Relaxed crystal structures

Ni3ZnAl2 (P-3m1), relaxed in r2SCAN:
{"group": "P-3m1", "cell": {"a": 4.041, "c": 4.96}, "sites": [["Zn", "1a", 0, 0, 0], ["Al", "2d", "1/3", "2/3", 0.3286], ["Ni", "1b", 0, 0, 0.5], ["Ni", "2d", "1/3", "2/3", 0.8263]]}

Ni3Be2Zn (P4/mmm), relaxed in r2SCAN:
{"group": "P4/mmm", "cell": {"a": 2.572, "c": 8.741}, "sites": [["Ni", "1a", 0, 0, 0], ["Ni", "2g", 0, 0, 0.2997], ["Zn", "1d", 0.5, 0.5, 0.5], ["Be", "2h", 0.5, 0.5, 0.1516]]}

Ni3ZnSi2 (P6/mmm), relaxed in r2SCAN:
{"group": "P6/mmm", "cell": {"a": 4.917, "c": 3.685}, "sites": [["Ni", "3f", 0.5, 0, 0], ["Zn", "1a", 0, 0, 0], ["Si", "2d", "1/3", "2/3", 0.5]]}

Ti2ZnAl3 (Cmmm), relaxed in r2SCAN:
{"group": "Cmmm", "cell": {"a": 3.861, "b": 12.053, "c": 3.99}, "sites": [["Ti", "4i", 0, 0.34, 0], ["Zn", "2c", 0.5, 0, 0.5], ["Al", "2a", 0, 0, 0], ["Al", "4j", 0, 0.1704, 0.5]]}

Co3ZnSi2 (P4/mmm), relaxed in r2SCAN:
{"group": "P4/mmm", "cell": {"a": 2.747, "c": 8.567}, "sites": [["Co", "1a", 0, 0, 0], ["Co", "2g", 0, 0, 0.3087], ["Zn", "1d", 0.5, 0.5, 0.5], ["Si", "2h", 0.5, 0.5, 0.165]]}

Cu3Be2Zn (P4/mmm), relaxed in r2SCAN:
{"group": "P4/mmm", "cell": {"a": 2.687, "c": 8.736}, "sites": [["Cu", "1a", 0, 0, 0], ["Cu", "2g", 0, 0, 0.3023], ["Zn", "1d", 0.5, 0.5, 0.5], ["Be", "2h", 0.5, 0.5, 0.1502]]}

Ni3ZnAl2 (P4/mmm), relaxed in r2SCAN:
{"group": "P4/mmm", "cell": {"a": 2.859, "c": 8.575}, "sites": [["Ni", "1a", 0, 0, 0], ["Ni", "2g", 0, 0, 0.3295], ["Zn", "1d", 0.5, 0.5, 0.5], ["Al", "2h", 0.5, 0.5, 0.1677]]}

Ni3Be2Zn (P4/mmm), relaxed in r2SCAN:
{"group": "P4/mmm", "cell": {"a": 2.589, "c": 17.236}, "sites": [["Ni", "1a", 0, 0, 0], ["Ni", "2g", 0, 0, 0.1504], ["Ni", "2g", 0, 0, 0.3011], ["Ni", "1b", 0, 0, 0.5], ["Be", "2h", 0.5, 0.5, 0.0756], ["Be", "2h", 0.5, 0.5, 0.2274], ["Zn", "2h", 0.5, 0.5, 0.4015]]}

Ni3Be2Zn (P-3m1), relaxed in r2SCAN:
{"group": "P-3m1", "cell": {"a": 3.792, "c": 4.714}, "sites": [["Zn", "1a", 0, 0, 0], ["Be", "2d", "1/3", "2/3", 0.3344], ["Ni", "1b", 0, 0, 0.5], ["Ni", "2d", "1/3", "2/3", 0.8097]]}
